Relaxed structures from a DFT study of interstitial H near the interface of amorphous Al2O3 on amorphous InGaZn4O7

They can include metastable forms and reference structures, such as a clean host or a free molecule. Learned potentials proposed many of the starting structures, and made any amorphous part.

A periodic cell (Al52Ga11HIn11O155Zn44, charge -1), relaxed in r2SCAN:
274
Lattice="11 0 0 0 11 0 0 0 25.5228" pbc="T T T"
Al 3.601 1.336 0.026
Zn 3.535 4.368 0.062
Zn 0.536 1.317 0.232
O 5.484 3.864 0.154
O 8.545 7.734 0.164
Al 10.657 4.554 0.35
Zn 2.195 6.97 0.423
Zn 5.062 8.611 0.399
Ga 6.614 0.474 0.519
Zn 10.485 7.874 0.483
O 6.987 9.706 0.585
In 7.534 5.779 0.687
O 3.178 8.839 0.788
Zn 8.59 2.275 1.436
O 2.967 5.578 1.44
O 5.977 7.18 1.42
O 3.928 1.85 1.679
O 10.39 1.518 1.82
O 6.843 1.342 2.117
O 7.714 3.943 2.054
O 10.831 4.44 2.131
O 0.861 7.573 2.082
In 7.728 8.417 2.143
In 5.661 3.167 2.295
Zn 4.448 6.478 2.399
O 8.631 6.537 2.518
Zn 1.336 5.644 2.61
Zn 2.355 8.877 2.655
Zn 10.694 10.87 2.811
Ga 3.039 0.937 3.047
O 9.534 9.312 2.986
O 1.658 10.664 3.005
Zn 0.307 2.745 3.179
O 4.854 4.844 3.348
In 8.918 4.782 3.633
Zn 10.517 7.664 3.557
O 3.79 7.884 3.618
O 6.958 9.557 3.682
Zn 6.338 0.574 3.837
O 2.143 2.414 3.787
O 4.41 10.939 3.765
O 5.427 2.445 4.428
Zn 5.22 8.982 4.436
O 1.917 5.447 4.474
Ga 8.663 9.99 4.648
O 10.165 3.325 4.708
In 3.391 3.825 4.721
O 10.294 0.143 4.804
Zn 5.734 5.765 4.841
O 0.972 8.4 4.833
O 9.925 6.333 5.01
Zn 2.617 7.252 5.084
Zn 1.079 10.361 5.178
O 7.55 4.998 5.272
O 7.675 0.431 5.359
Zn 4.363 0.666 5.616
O 6.383 7.4 5.567
In 0.332 4.807 5.793
Zn 9.444 1.593 5.894
Ga 8.163 6.853 5.91
O 8.936 8.67 5.92
O 2.509 0.323 6.104
O 4.662 4.671 6.11
In 6.466 3.259 6.179
O 5 9.794 6.209
In 10.835 8.027 6.606
O 1.877 3.571 6.678
O 3.32 7.705 6.82
Zn 6.627 10.803 6.898
Zn 1.496 1.65 6.966
O 5.444 1.479 7.072
O 8.223 2.48 7.148
Zn 5.392 8.131 7.21
Zn 2.987 9.652 7.254
O 0.591 6.219 7.443
O 0.911 9.559 7.461
O 10.726 1.462 7.631
O 8.685 6.802 7.751
Zn 4.678 5.111 7.987
O 6.246 4.025 8.241
Zn 2.385 6.793 8.2
O 6.75 9.609 8.41
Zn 9.714 2.892 8.516
Ga 1.983 3.816 8.538
Zn 4.232 1.242 8.551
O 5.583 6.756 8.552
Zn 0.086 10.816 8.665
Zn 7.003 2.315 8.757
Zn 7.295 5.617 8.818
Zn 10.233 5.741 8.889
O 3.897 10.34 8.882
O 2.556 2.107 8.985
In 8.361 8.494 9.063
O 3.124 5.105 9.175
O 0.4 4.031 9.423
O 8.797 4.487 9.37
O 9.536 10.105 9.723
O 5.683 1.406 9.934
O 2.39 7.712 9.855
Zn 5.717 10.249 10.031
O 8.578 2.046 10.08
O 10.445 7.155 10.258
O 7.528 7.128 10.431
Zn 5.534 7.292 10.394
O 1.126 10.877 10.371
In 2.883 9.629 10.566
Ga 8.583 0.365 10.794
In 2.123 1.668 11.021
Ga 1.099 7.169 10.987
Ga 8.428 3.695 11.086
Zn 3.49 5.095 11.193
O 4.76 8.859 11.238
O 7.151 10.424 11.348
Ga 5.438 2.468 11.386
O 6.61 3.91 11.372
Zn 0.393 4.39 11.358
Zn 10.74 9.914 11.517
O 3.748 3.195 11.665
Zn 8.981 6.943 11.691
O 3.462 0.285 11.834
O 9.606 4.956 11.86
O 4.912 6.164 11.975
O 1.701 5.759 12.085
O 1.27 8.703 12.086
O 9.742 0.407 12.227
O 0.707 2.663 12.182
O 9.385 8.68 12.622
Zn 6.467 5.327 12.752
O 8.458 2.682 12.912
H 1.832 8.416 12.855
Zn 4.699 7.879 12.956
Zn 7.673 9.604 12.979
O 5.638 1.607 13.143
Ga 10.161 1.976 13.12
Al 4.105 0.549 13.422
O 7.99 6.269 13.602
Zn 9.623 5.272 13.8
O 2.888 7.627 13.837
Zn 4.27 3.299 13.901
Al 1.973 6.072 14.017
Ga 7.092 2.438 14.108
Zn 1.548 2.717 14.146
O 6.274 8.328 14.102
Zn 10.553 8.533 14.094
O 2.712 4.455 14.248
O 3.168 1.684 14.287
O 6.169 4.088 14.315
O 0.214 6.668 14.317
O 10.551 3.782 14.415
O 4.176 10.004 14.363
O 0.163 1.295 14.451
O 7.194 10.602 14.618
O 1.129 9.608 14.809
Al 7.521 7.337 14.947
Al 2.79 8.981 14.984
Al 5.749 9.763 15.268
Al 0.35 0.029 15.556
O 9.039 7.959 15.691
O 7.766 1.883 15.766
Al 8.098 0.18 15.978
Al 5.899 4.768 16.031
O 4.368 5.701 16.011
O 1.892 6.017 16.035
O 9.706 10.453 15.981
O 4.582 3.241 16.125
Al 10.751 3.771 16.129
Al 3.007 4.395 16.138
Al 0.269 6.654 16.139
O 6.864 6.372 16.238
O 1.489 3.26 16.27
O 5.308 0.153 16.561
O 10.102 5.435 16.637
O 3.132 8.457 16.602
O 6.33 8.883 16.704
O 7.382 4.145 16.969
Al 9.709 8.978 16.975
O 0.934 0.517 17.056
Al 4.821 1.786 17.086
O 0.298 8.174 17.088
O 9.831 2.858 17.245
Al 3.481 6.453 17.408
Al 1.617 1.994 17.534
Al 7.938 2.524 17.524
Al 8.516 5.362 17.549
O 7.715 10.994 17.724
Al 6.394 7.453 17.809
O 3.283 1.533 17.944
O 3.079 4.689 17.937
Al 1.896 8.654 17.875
Al 6.054 10.242 17.995
O 6.147 2.325 18.193
O 4.999 6.546 18.436
O 7.769 6.606 18.574
O 2.396 7.173 18.622
O 9.45 9.411 18.67
O 1.073 2.921 18.927
O 2.212 10.042 18.86
O 8.759 1.887 19.09
Al 10.174 3.059 19.108
O 9.134 4.557 19.095
O 5.96 8.809 19.083
Al 8.915 0.128 19.249
O 5.079 0.128 19.348
Al 3.321 0.354 19.275
Al 2.497 4.166 19.501
Al 5.721 3.072 19.717
O 6.432 4.672 20.038
O 3.924 3.071 20.107
O 1.107 5.281 20.058
Al 5.168 5.908 20.079
O 0.716 8.408 20.117
Al 9.986 8.483 20.065
Al 8.162 5.609 20.165
O 10.651 0.245 20.256
Al 2.008 6.939 20.339
Al 1.162 10.142 20.438
O 9.338 6.965 20.469
O 3.542 5.553 20.626
Al 5.019 8.618 20.576
O 7.734 10.782 20.556
O 2.424 0.42 20.807
Al 6.093 0.326 20.908
O 10.5 3.02 20.938
O 3.288 8.308 20.973
O 5.899 2.058 21.149
O 5.84 7.131 21.182
Al 0.538 4.357 21.423
O 9.501 9.169 21.635
Al 10.718 1.422 21.672
O 5.274 9.951 21.669
Al 4.249 2.607 21.853
O 2.156 3.75 22.026
O 8.339 5.534 22.023
O 1.806 6.625 22.137
Al 9.011 7.281 22.195
Al 8.389 10.46 22.23
O 0.923 10.053 22.362
O 9.207 1.111 22.517
Al 3.26 5.311 22.514
Al 2.326 0.306 22.606
O 3.951 1.12 22.766
O 4.695 4.069 22.798
Al 2.953 8.045 22.758
O 1.043 1.608 22.921
O 6.811 0.304 22.967
O 10.751 4.803 22.956
O 7.61 7.932 22.997
O 4.193 6.803 23.146
Al 5.957 7.196 23.09
Al 8.92 4.567 23.348
O 10.421 7.477 23.268
O 7.523 3.358 23.384
Al 10.599 9.287 23.399
Al 5.044 10.523 23.399
O 3.235 9.815 23.479
Al 7.872 1.641 23.552
Al 0.801 6.338 23.674
Al 1.621 3.249 23.772
O 8.943 9.929 23.894
Al 6.011 4.199 24.003
O 2.249 5.067 24.078
O 5.73 8.84 24.101
O 6.524 5.858 24.196
O 1.926 7.834 24.237
Al 7.683 8.866 24.569
O 3.017 2.724 24.727
Al 2.098 9.546 25.02
O 5.026 0.384 25.074
O 0.38 3.141 25.099
O 9.049 4.706 25.121
O 0.277 9.504 25.097
O 7.98 1.45 25.272
O 2.151 0.315 25.436
O 0.312 6.123 25.426

A periodic cell (Al52Ga11HIn11O155Zn44, charge +1), relaxed in r2SCAN:
274
Lattice="11 0 0 0 11 0 0 0 25.5228" pbc="T T T"
O 2.176 0.326 0.003
Al 3.619 1.356 0.051
Zn 3.564 4.392 0.054
Zn 0.555 1.336 0.205
O 5.516 3.895 0.173
O 8.562 7.755 0.176
Al 10.682 4.582 0.357
Zn 2.252 6.967 0.377
Zn 10.517 7.906 0.446
Zn 5.091 8.639 0.388
Ga 6.642 0.502 0.52
O 7.002 9.732 0.585
In 7.562 5.818 0.667
O 3.209 8.844 0.792
Zn 8.613 2.312 1.42
O 2.992 5.602 1.446
O 6.012 7.2 1.436
O 3.954 1.881 1.707
O 10.421 1.566 1.832
O 6.871 1.37 2.125
O 7.761 3.991 2.067
O 10.853 4.476 2.148
O 0.876 7.608 2.096
In 7.748 8.454 2.126
In 5.704 3.202 2.277
Zn 4.462 6.522 2.388
Zn 1.355 5.703 2.586
O 8.702 6.606 2.573
Zn 2.372 8.896 2.625
Zn 10.7 10.9 2.773
O 9.544 9.361 2.961
O 1.671 10.684 3.036
Ga 3.055 0.963 3.052
Zn 0.332 2.78 3.173
O 4.87 4.882 3.33
Zn 10.487 7.679 3.526
In 8.945 4.822 3.643
O 3.801 7.914 3.629
O 6.959 9.592 3.658
O 2.159 2.429 3.818
O 4.398 10.989 3.834
Zn 6.31 0.63 3.858
O 5.492 2.519 4.386
Zn 5.277 8.955 4.443
O 1.954 5.471 4.453
Ga 8.656 10.021 4.608
O 10.201 3.373 4.715
In 3.431 3.847 4.669
O 10.294 0.173 4.783
Zn 5.745 5.756 4.833
O 0.94 8.395 4.854
O 9.96 6.324 5.049
Zn 2.618 7.304 5.083
Zn 1.068 10.35 5.098
O 7.572 5.022 5.282
O 7.68 0.449 5.356
O 6.359 7.388 5.573
Zn 4.292 0.512 5.714
In 0.38 4.834 5.75
O 8.921 8.659 5.828
Zn 9.435 1.581 5.904
Ga 8.136 6.871 5.915
O 4.651 4.669 6.101
O 2.429 0.215 6.185
In 6.456 3.25 6.174
O 5.085 9.761 6.208
O 1.837 3.574 6.643
In 10.771 7.971 6.593
O 3.268 7.726 6.847
Zn 6.661 10.8 6.906
O 5.41 1.463 7.038
Zn 1.515 1.647 6.993
O 8.209 2.48 7.141
Zn 5.337 8.148 7.237
O 0.584 6.169 7.436
Zn 2.799 9.595 7.422
O 10.711 1.478 7.59
O 0.793 9.423 7.594
O 8.737 6.883 7.745
Zn 4.691 5.13 7.98
O 6.256 4.04 8.216
Zn 2.343 6.81 8.242
Zn 9.705 2.876 8.523
Ga 1.995 3.834 8.496
O 5.609 6.771 8.542
O 6.769 9.655 8.454
Zn 4.247 1.173 8.557
Zn 0.05 10.849 8.635
Zn 6.983 2.328 8.763
Zn 7.308 5.631 8.829
O 2.577 2.114 8.863
Zn 10.255 5.74 8.924
O 3.852 10.298 8.924
O 3.122 5.123 9.125
In 8.34 8.507 9.13
O 8.807 4.491 9.341
O 0.413 3.988 9.399
O 9.51 10.137 9.709
O 5.681 1.397 9.938
O 2.415 7.698 9.902
O 8.562 2.051 10.059
Zn 5.714 10.247 10.086
O 10.455 7.103 10.296
O 1.162 10.974 10.265
O 7.543 7.089 10.435
Zn 5.534 7.294 10.397
In 2.852 9.612 10.681
Ga 8.569 0.393 10.831
In 2.159 1.707 10.931
Ga 8.406 3.692 11.064
Ga 1.103 7.254 11.072
Zn 3.488 5.121 11.194
O 6.593 3.914 11.344
Zn 0.428 4.415 11.319
O 4.785 8.862 11.257
Ga 5.403 2.486 11.38
Zn 10.753 9.935 11.356
O 7.17 10.426 11.394
O 3.696 3.191 11.502
Zn 8.986 6.934 11.743
O 3.439 0.307 11.844
O 9.627 4.874 11.862
O 4.949 6.147 11.944
O 1.718 5.755 12.057
O 1.182 8.816 12.052
O 9.838 0.468 12.164
O 0.756 2.679 12.183
O 9.391 8.667 12.638
Zn 6.473 5.306 12.772
O 8.411 2.626 12.868
Zn 4.746 7.85 12.972
Zn 7.715 9.57 13.019
O 5.593 1.651 13.149
Ga 10.16 2.063 13.067
Al 4.096 0.537 13.43
H 0.814 0.482 13.567
O 8.035 6.208 13.606
Zn -0.001 8.543 13.671
Zn 9.688 5.206 13.796
O 3.016 7.538 13.867
Al 2.012 6.083 14.003
Ga 7.096 2.416 14.124
Zn 1.614 2.84 14.072
Zn 4.328 3.238 14.069
O 6.354 8.313 14.111
O 0.337 1.006 14.228
O 2.775 4.463 14.217
O 0.197 6.626 14.188
O 3.122 1.661 14.279
O 6.195 4.081 14.339
O 10.511 3.551 14.405
O 4.226 9.989 14.353
O 7.206 10.644 14.603
O 1.244 9.594 14.84
Al 7.596 7.296 14.958
Al 2.879 8.899 14.958
Al 5.795 9.759 15.262
Al 0.367 10.903 15.635
O 7.813 1.891 15.761
O 9.09 7.802 15.817
O 1.79 6.006 15.949
Al 8.104 0.18 15.989
O 4.355 5.711 16.017
Al 0.152 6.719 16.023
O 9.699 10.41 15.963
O 4.579 3.245 16.141
Al 10.755 3.76 16.134
Al 2.966 4.465 16.138
Al 5.901 4.782 16.055
O 1.494 3.264 16.219
O 6.852 6.371 16.237
O 10.074 5.395 16.522
O 5.333 0.164 16.558
O 3.187 8.401 16.607
O 6.404 8.911 16.707
O 0.859 0.616 17.049
O 7.386 4.144 16.981
Al 9.706 8.941 16.99
Al 4.836 1.789 17.108
O 0.328 8.195 17.063
O 9.848 2.842 17.25
Al 3.539 6.499 17.433
Al 1.635 2.041 17.53
Al 7.952 2.525 17.54
Al 8.52 5.38 17.518
O 7.736 0.038 17.736
Al 6.431 7.472 17.811
O 3.282 1.534 17.931
O 3.056 4.735 17.922
Al 1.917 8.634 17.857
Al 6.08 10.26 17.996
O 6.157 2.336 18.204
O 5.047 6.545 18.444
O 7.803 6.624 18.566
O 2.434 7.188 18.643
O 9.464 9.431 18.674
O 2.193 10.06 18.811
O 1.091 2.97 18.915
O 8.769 1.92 19.118
Al 10.193 3.08 19.112
O 9.179 4.591 19.067
O 5.967 8.824 19.079
O 5.084 0.141 19.335
Al 8.937 0.155 19.261
Al 3.324 0.346 19.252
Al 2.514 4.207 19.497
Al 5.745 3.1 19.724
O 3.943 3.113 20.097
O 6.469 4.693 20.051
O 1.133 5.306 20.079
Al 5.202 5.928 20.097
O 0.73 8.42 20.124
Al 9.999 8.505 20.071
Al 8.2 5.623 20.152
O 10.665 0.265 20.258
Al 2.023 6.966 20.352
Al 1.171 10.155 20.422
O 9.354 6.988 20.476
O 3.572 5.582 20.639
Al 5.035 8.645 20.582
O 7.745 10.803 20.562
O 2.441 0.422 20.787
Al 6.099 0.351 20.887
O 10.531 3.038 20.943
O 3.302 8.344 20.983
O 5.904 2.078 21.153
O 5.857 7.162 21.196
Al 0.569 4.37 21.433
O 9.519 9.191 21.647
Al 10.737 1.438 21.678
O 5.289 9.985 21.672
Al 4.25 2.64 21.849
O 2.189 3.765 22.047
O 8.373 5.545 22.027
O 1.83 6.647 22.152
Al 9.029 7.294 22.201
Al 8.399 10.483 22.234
O 0.944 10.072 22.357
O 9.226 1.131 22.524
Al 3.286 5.34 22.521
Al 2.347 0.322 22.584
O 3.958 1.151 22.767
O 4.715 4.092 22.814
Al 2.97 8.078 22.763
O 1.064 1.62 22.938
O 6.83 0.326 22.994
O 10.786 4.814 22.975
O 7.632 7.942 23.011
Al 5.974 7.223 23.094
O 4.209 6.835 23.165
O 10.435 7.497 23.286
O 7.549 3.381 23.404
Al 8.952 4.58 23.35
Al 10.615 9.315 23.385
Al 5.064 10.567 23.399
O 3.25 9.853 23.498
Al 7.894 1.662 23.558
Al 0.817 6.36 23.673
Al 1.644 3.268 23.781
O 8.962 9.952 23.901
Al 6.037 4.22 24.006
O 2.277 5.094 24.097
O 5.752 8.87 24.102
O 6.537 5.883 24.213
O 1.937 7.87 24.241
Al 7.7 8.891 24.563
O 3.027 2.74 24.756
Al 2.12 9.576 25.027
O 5.046 0.418 25.092
O 0.398 3.164 25.116
O 9.073 4.733 25.134
O 0.295 9.547 25.097
O 8.015 1.474 25.283
O 0.342 6.149 25.441

A periodic cell (Al52Ga11HIn11O155Zn44, charge +1), relaxed in r2SCAN:
274
Lattice="11 0 0 0 11 0 0 0 25.5228" pbc="T T T"
Al 3.624 1.349 0.048
Zn 3.569 4.389 0.049
Zn 0.559 1.333 0.191
O 5.524 3.901 0.175
O 8.558 7.746 0.173
Al 10.683 4.578 0.353
Zn 2.256 6.95 0.359
Zn 10.516 7.899 0.439
Zn 5.09 8.629 0.384
Ga 6.642 0.494 0.519
O 6.999 9.723 0.586
In 7.557 5.811 0.668
O 3.206 8.831 0.785
Zn 8.617 2.305 1.413
O 2.992 5.595 1.445
O 6.011 7.194 1.437
O 3.959 1.873 1.704
O 10.426 1.56 1.824
O 6.876 1.36 2.125
O 7.766 3.981 2.067
O 10.854 4.469 2.146
O 0.873 7.599 2.099
In 7.749 8.447 2.126
In 5.711 3.195 2.274
Zn 4.461 6.515 2.386
Zn 1.356 5.697 2.584
O 8.698 6.599 2.575
Zn 2.369 8.885 2.616
Zn 10.695 10.895 2.768
Ga 3.058 0.955 3.047
O 9.544 9.354 2.968
O 1.67 10.677 3.032
Zn 0.335 2.773 3.168
O 4.874 4.875 3.325
Zn 10.488 7.671 3.527
In 8.953 4.812 3.64
O 3.799 7.908 3.626
O 6.962 9.585 3.662
O 2.162 2.42 3.818
O 4.398 10.982 3.834
Zn 6.313 0.623 3.859
O 5.498 2.513 4.382
Zn 5.278 8.946 4.439
O 1.956 5.457 4.454
Ga 8.656 10.012 4.616
O 10.21 3.365 4.716
In 3.44 3.837 4.662
O 10.293 0.168 4.786
Zn 5.754 5.744 4.829
O 0.944 8.393 4.858
O 9.964 6.317 5.048
Zn 2.618 7.291 5.078
Zn 1.073 10.35 5.08
O 7.577 5.007 5.278
O 7.679 0.441 5.364
O 6.366 7.377 5.568
Zn 4.287 0.501 5.713
In 0.387 4.82 5.757
O 8.925 8.652 5.842
Zn 9.439 1.57 5.915
Ga 8.143 6.856 5.91
O 4.654 4.66 6.097
O 2.422 0.206 6.188
In 6.458 3.237 6.178
O 5.081 9.747 6.206
In 10.781 7.965 6.595
O 1.839 3.559 6.668
O 3.269 7.702 6.844
Zn 6.65 10.8 6.91
O 5.394 1.458 7.032
Zn 1.515 1.636 7.004
O 8.218 2.477 7.148
Zn 5.333 8.132 7.228
O 0.585 6.158 7.436
Zn 2.803 9.577 7.405
O 10.716 1.461 7.612
O 0.804 9.398 7.624
O 8.734 6.857 7.74
Zn 4.692 5.127 7.972
O 6.259 4.041 8.215
Zn 2.338 6.793 8.243
Zn 9.724 2.869 8.544
Ga 1.992 3.82 8.521
O 5.611 6.765 8.54
O 6.773 9.667 8.464
Zn 4.243 1.167 8.564
Zn 0.057 10.829 8.654
Zn 7.015 2.348 8.776
Zn 7.316 5.62 8.835
O 2.584 2.113 8.925
Zn 10.255 5.727 8.936
O 3.859 10.282 8.901
O 3.136 5.103 9.139
In 8.341 8.493 9.098
O 0.411 3.999 9.414
O 8.806 4.473 9.361
O 9.505 10.113 9.708
O 5.692 1.432 9.923
O 2.43 7.66 9.91
O 8.584 2.041 10.078
Zn 5.698 10.242 10.088
O 10.463 7.118 10.279
O 1.168 10.959 10.291
O 7.543 7.093 10.425
Zn 5.536 7.282 10.396
In 2.852 9.591 10.65
Ga 8.549 0.363 10.803
In 2.146 1.694 10.986
Ga 8.435 3.673 11.106
Ga 1.103 7.243 11.079
Zn 3.473 5.152 11.19
O 4.777 8.842 11.247
Ga 5.395 2.503 11.361
O 6.617 3.897 11.386
Zn 0.399 4.406 11.355
Zn 10.771 9.921 11.385
O 7.12 10.471 11.418
O 3.707 3.222 11.63
O 3.593 0.327 11.699
Zn 8.992 6.954 11.725
O 9.605 4.924 11.868
O 4.959 6.138 11.964
O 1.711 5.75 12.074
O 1.21 8.801 12.055
O 9.761 0.358 12.183
O 0.686 2.653 12.153
O 9.407 8.639 12.677
Zn 6.516 5.33 12.766
O 8.446 2.601 12.902
Zn 4.779 7.865 12.976
Zn 7.775 9.636 13.025
Ga 10.158 1.901 13.1
O 5.496 1.742 13.218
Al 4.165 0.483 13.324
O 8.025 6.251 13.616
Zn 0.032 8.583 13.707
Zn 9.697 5.314 13.805
Zn 4.35 3.4 13.925
O 3.054 7.536 13.884
Al 2.046 6.082 14.032
H 2.052 0.766 14.078
O 2.824 1.36 14.072
Ga 7.112 2.418 14.148
Zn 1.429 2.905 14.104
O 6.386 8.383 14.089
O 2.717 4.407 14.209
O 0.278 6.676 14.266
O 4.254 9.996 14.307
O 0.197 1.245 14.423
O 10.539 3.768 14.444
O 6.235 4.097 14.374
O 7.19 10.732 14.587
O 1.27 9.689 14.814
Al 7.629 7.381 14.944
Al 2.879 8.934 14.936
Al 5.811 9.788 15.26
Al 0.314 10.996 15.589
O 7.801 1.92 15.793
O 9.11 7.806 15.829
O 4.303 2.952 15.895
Al 8.104 0.202 16.002
Al 6.055 4.913 16.013
O 4.398 5.52 16.027
O 1.918 6.004 16.009
O 9.674 10.407 15.954
Al 3.005 4.293 16.147
Al 0.272 6.713 16.091
Al 10.754 3.782 16.169
O 6.782 6.506 16.179
O 1.467 3.22 16.264
O 5.301 0.137 16.56
O 3.226 8.433 16.571
O 10.195 5.439 16.673
O 6.478 8.966 16.699
O 7.464 4.237 16.963
Al 9.747 8.952 16.979
O 0.853 0.523 17.093
Al 4.766 1.753 17.065
O 0.379 8.225 17.056
O 9.822 2.886 17.288
Al 3.495 6.395 17.384
Al 7.935 2.564 17.537
Al 1.588 1.975 17.565
Al 8.65 5.38 17.619
O 7.724 0.089 17.751
Al 6.423 7.491 17.781
Al 1.981 8.651 17.832
O 3.09 4.634 17.934
O 3.254 1.514 17.966
Al 6.088 10.275 17.995
O 6.089 2.435 18.105
O 5.027 6.543 18.39
O 7.788 6.617 18.547
O 2.427 7.16 18.601
O 9.465 9.441 18.664
O 1.064 2.93 18.945
O 2.255 10.027 18.852
O 8.728 1.94 19.137
O 5.934 8.827 19.053
Al 10.175 3.072 19.153
O 9.182 4.596 19.161
O 5.119 0.178 19.338
Al 8.933 0.167 19.254
Al 3.349 0.344 19.285
Al 2.498 4.159 19.51
Al 5.714 3.099 19.691
O 6.441 4.693 20.034
Al 5.178 5.934 20.048
O 3.928 3.08 20.122
O 1.122 5.29 20.063
O 0.723 8.408 20.128
Al 9.993 8.517 20.067
Al 8.147 5.642 20.183
O 10.672 0.267 20.256
Al 2.016 6.951 20.322
Al 1.183 10.141 20.422
O 9.306 7.014 20.472
O 3.562 5.568 20.62
Al 5.028 8.641 20.568
O 7.759 10.787 20.563
O 2.442 0.421 20.802
Al 6.122 0.351 20.901
O 10.521 3.03 20.978
O 3.299 8.329 20.969
O 5.933 2.087 21.129
O 5.856 7.152 21.165
Al 0.552 4.38 21.435
Al 10.75 1.424 21.689
O 9.536 9.196 21.657
O 5.289 9.978 21.66
Al 4.295 2.622 21.853
O 2.165 3.778 22.047
O 8.355 5.559 22.041
O 1.823 6.638 22.137
Al 9.026 7.305 22.202
Al 8.408 10.477 22.237
O 0.948 10.07 22.361
O 9.236 1.12 22.534
Al 3.279 5.332 22.505
Al 2.354 0.317 22.591
Al 2.963 8.067 22.745
O 3.978 1.139 22.767
O 4.713 4.083 22.816
O 6.828 0.33 22.974
O 1.075 1.612 22.953
O 10.772 4.833 22.974
O 7.622 7.956 22.996
O 4.208 6.829 23.144
Al 5.971 7.219 23.075
O 10.43 7.498 23.291
O 7.549 3.38 23.402
Al 8.947 4.586 23.351
Al 10.614 9.315 23.384
Al 5.064 10.556 23.393
O 3.253 9.845 23.492
Al 7.897 1.661 23.552
Al 0.813 6.358 23.665
Al 1.653 3.265 23.777
O 8.957 9.947 23.909
Al 6.038 4.223 24.003
O 2.283 5.095 24.096
O 5.748 8.866 24.099
O 6.533 5.887 24.207
O 1.936 7.864 24.229
Al 7.695 8.884 24.562
O 3.034 2.735 24.754
Al 2.121 9.566 25.02
O 5.05 0.409 25.089
O 0.402 3.164 25.109
O 9.07 4.728 25.136
O 0.297 9.541 25.098
O 8.01 1.469 25.277
O 0.344 6.146 25.438
O 2.181 0.318 25.52
